Relaxed surfaces of KIr2Ge2 (I4/mmm)

Miller indices refer to the conventional cell with roughly a = 4.1 Å, c = 12.6 Å. A slab's termination, or an adsorbate's site, needn't be the most stable one. Unless it was free, the lattice is the bulk crystal's, which may come from another functional.

A (001) slab (8 Ge, 8 Ir and 4 K atoms), relaxed in RPBE:
20
Lattice="5.9397 0 0 0 5.9397 0 0 0 28.1845" pbc="T T F"
K 0 0 8.334
Ge 2.97 0 9.993
Ge 0 2.97 9.993
Ir 1.5 1.5 11.312
Ir 4.44 1.5 11.312
Ir 1.5 4.44 11.312
Ir 4.44 4.44 11.312
Ge 0 0 12.562
Ge 2.97 2.97 12.641
K 2.97 0 14.092
K 0 2.97 14.092
Ge 0 0 15.543
Ge 2.97 2.97 15.623
Ir 1.47 1.47 16.873
Ir 4.47 1.47 16.873
Ir 1.47 4.47 16.873
Ir 4.47 4.47 16.873
Ge 2.97 0 18.191
Ge 0 2.97 18.191
K 2.97 2.97 19.85

A (001) slab with H added as an adsorbate (16 Ge, 1 H, 16 Ir and 8 K atoms), relaxed in RPBE with the first 22 atoms held:
41
Lattice="5.9397 5.9397 0 -5.9397 5.9397 0 0 0 28.1845" pbc="T T F"
K 0 0 7.084
K 0 5.94 7.084
Ge 0 2.97 8.743
Ge -2.97 5.94 8.743
Ge 2.97 5.94 8.743
Ge 0 8.91 8.743
Ir -1.5 1.5 10.062
Ir 1.5 1.5 10.062
Ir -4.44 4.44 10.062
Ir -1.5 4.44 10.062
Ir 1.5 4.44 10.062
Ir 4.44 4.44 10.062
Ir -1.5 7.44 10.062
Ir 1.5 7.44 10.062
Ge 0 0 11.312
Ge 0 5.94 11.312
Ge -2.97 2.97 11.391
Ge 2.97 2.97 11.391
K 0 2.97 12.842
K -2.97 5.94 12.842
K 2.97 5.94 12.842
K 0 8.91 12.842
Ge 0 -0.001 14.359
Ge -2.969 2.97 14.423
Ge 2.969 2.97 14.423
Ge 0 5.94 14.359
Ir -4.439 4.494 15.698
Ir -1.478 4.473 15.683
Ir 1.478 4.473 15.683
Ir 4.439 4.494 15.698
Ir -4.462 7.406 15.683
Ir -1.501 7.385 15.698
Ir 1.501 7.385 15.698
Ir 4.462 7.406 15.683
Ge 0 8.91 16.889
Ge 0 2.97 17.003
Ge -2.97 5.94 17.058
Ge 2.97 5.94 17.058
H 0 8.91 18.515
K -2.958 8.91 18.679
K 2.958 8.91 18.679

A (001) slab with H added as an adsorbate (16 Ge, 1 H, 16 Ir and 8 K atoms), relaxed in RPBE with the first 22 atoms held:
41
Lattice="5.9397 5.9397 0 -5.9397 5.9397 0 0 0 28.1845" pbc="T T F"
K 0 0 7.084
K 0 5.94 7.084
Ge 0 2.97 8.743
Ge -2.97 5.94 8.743
Ge 2.97 5.94 8.743
Ge 0 8.91 8.743
Ir -1.5 1.5 10.062
Ir 1.5 1.5 10.062
Ir -4.44 4.44 10.062
Ir -1.5 4.44 10.062
Ir 1.5 4.44 10.062
Ir 4.44 4.44 10.062
Ir -1.5 7.44 10.062
Ir 1.5 7.44 10.062
Ge 0 0 11.312
Ge 0 5.94 11.312
Ge -2.97 2.97 11.391
Ge 2.97 2.97 11.391
K 0 2.97 12.842
K -2.97 5.94 12.842
K 2.97 5.94 12.842
K 0 8.91 12.842
Ge -0.002 5.94 14.337
Ge 2.972 2.988 14.383
Ge -5.93 5.94 14.351
Ge 2.972 8.892 14.383
Ir -1.479 4.446 15.656
Ir -4.447 4.452 15.665
Ir 1.468 4.452 15.651
Ir -4.447 7.428 15.665
Ir -1.479 7.433 15.656
Ir 1.468 7.427 15.651
Ir 4.467 4.475 15.754
Ir 4.467 7.404 15.754
H 4.965 5.94 16.658
Ge 0.018 2.99 17.022
Ge -2.958 5.94 16.977
Ge 0.018 8.89 17.022
Ge 2.799 5.94 17.094
K -2.963 2.993 18.684
K -2.963 8.886 18.684

A (001) slab with CO added as an adsorbate (1 C, 16 Ge, 16 Ir, 8 K and 1 O atoms), relaxed in RPBE with the first 22 atoms held:
42
Lattice="5.9397 5.9397 0 -5.9397 5.9397 0 0 0 28.1845" pbc="T T F"
K 0 0 7.084
K 0 5.94 7.084
Ge 0 2.97 8.743
Ge -2.97 5.94 8.743
Ge 2.97 5.94 8.743
Ge 0 8.91 8.743
Ir -1.5 1.5 10.062
Ir 1.5 1.5 10.062
Ir -4.44 4.44 10.062
Ir -1.5 4.44 10.062
Ir 1.5 4.44 10.062
Ir 4.44 4.44 10.062
Ir -1.5 7.44 10.062
Ir 1.5 7.44 10.062
Ge 0 0 11.312
Ge 0 5.94 11.312
Ge -2.97 2.97 11.391
Ge 2.97 2.97 11.391
K 0 2.97 12.842
K -2.97 5.94 12.842
K 2.97 5.94 12.842
K 0 8.91 12.842
Ge -5.939 5.938 14.28
Ge 0.001 5.941 14.28
Ge -2.968 8.91 14.343
Ge 2.968 8.909 14.346
Ir -4.462 4.471 15.608
Ir -1.474 4.469 15.6
Ir 1.476 4.468 15.599
Ir 4.461 4.472 15.605
Ir -4.464 7.411 15.599
Ir -1.479 7.408 15.605
Ir 1.477 7.408 15.609
Ir 4.466 7.411 15.6
Ge 0.002 2.97 16.914
Ge -2.969 5.94 16.929
Ge 2.971 5.939 16.929
Ge -0.004 8.909 16.903
K -2.927 2.97 18.636
K 2.947 2.969 18.656
C -0.291 8.926 19.986
O 0.735 8.936 20.531

A (001) slab with CO added as an adsorbate (1 C, 16 Ge, 16 Ir, 8 K and 1 O atoms), relaxed in RPBE with the first 22 atoms held:
42
Lattice="5.9397 5.9397 0 -5.9397 5.9397 0 0 0 28.1845" pbc="T T F"
K 0 0 7.084
K 0 5.94 7.084
Ge 0 2.97 8.743
Ge -2.97 5.94 8.743
Ge 2.97 5.94 8.743
Ge 0 8.91 8.743
Ir -1.5 1.5 10.062
Ir 1.5 1.5 10.062
Ir -4.44 4.44 10.062
Ir -1.5 4.44 10.062
Ir 1.5 4.44 10.062
Ir 4.44 4.44 10.062
Ir -1.5 7.44 10.062
Ir 1.5 7.44 10.062
Ge 0 0 11.312
Ge 0 5.94 11.312
Ge -2.97 2.97 11.391
Ge 2.97 2.97 11.391
K 0 2.97 12.842
K -2.97 5.94 12.842
K 2.97 5.94 12.842
K 0 8.91 12.842
Ge 0 0 14.271
Ge -2.97 2.97 14.333
Ge 2.97 2.97 14.337
Ge 0 5.94 14.271
Ir -1.473 1.473 15.59
Ir 1.473 1.473 15.592
Ir -4.466 4.466 15.59
Ir -1.473 4.466 15.59
Ir 1.473 4.467 15.592
Ir 4.467 4.467 15.592
Ir -1.473 7.413 15.592
Ir 1.473 7.413 15.591
Ge 0 2.97 16.909
Ge -2.97 5.94 16.909
Ge 2.97 5.94 16.909
Ge 0 8.91 16.909
K -2.969 2.971 18.608
K 2.97 2.97 18.664
C 2.872 2.872 21.898
O 2.823 2.823 23.045
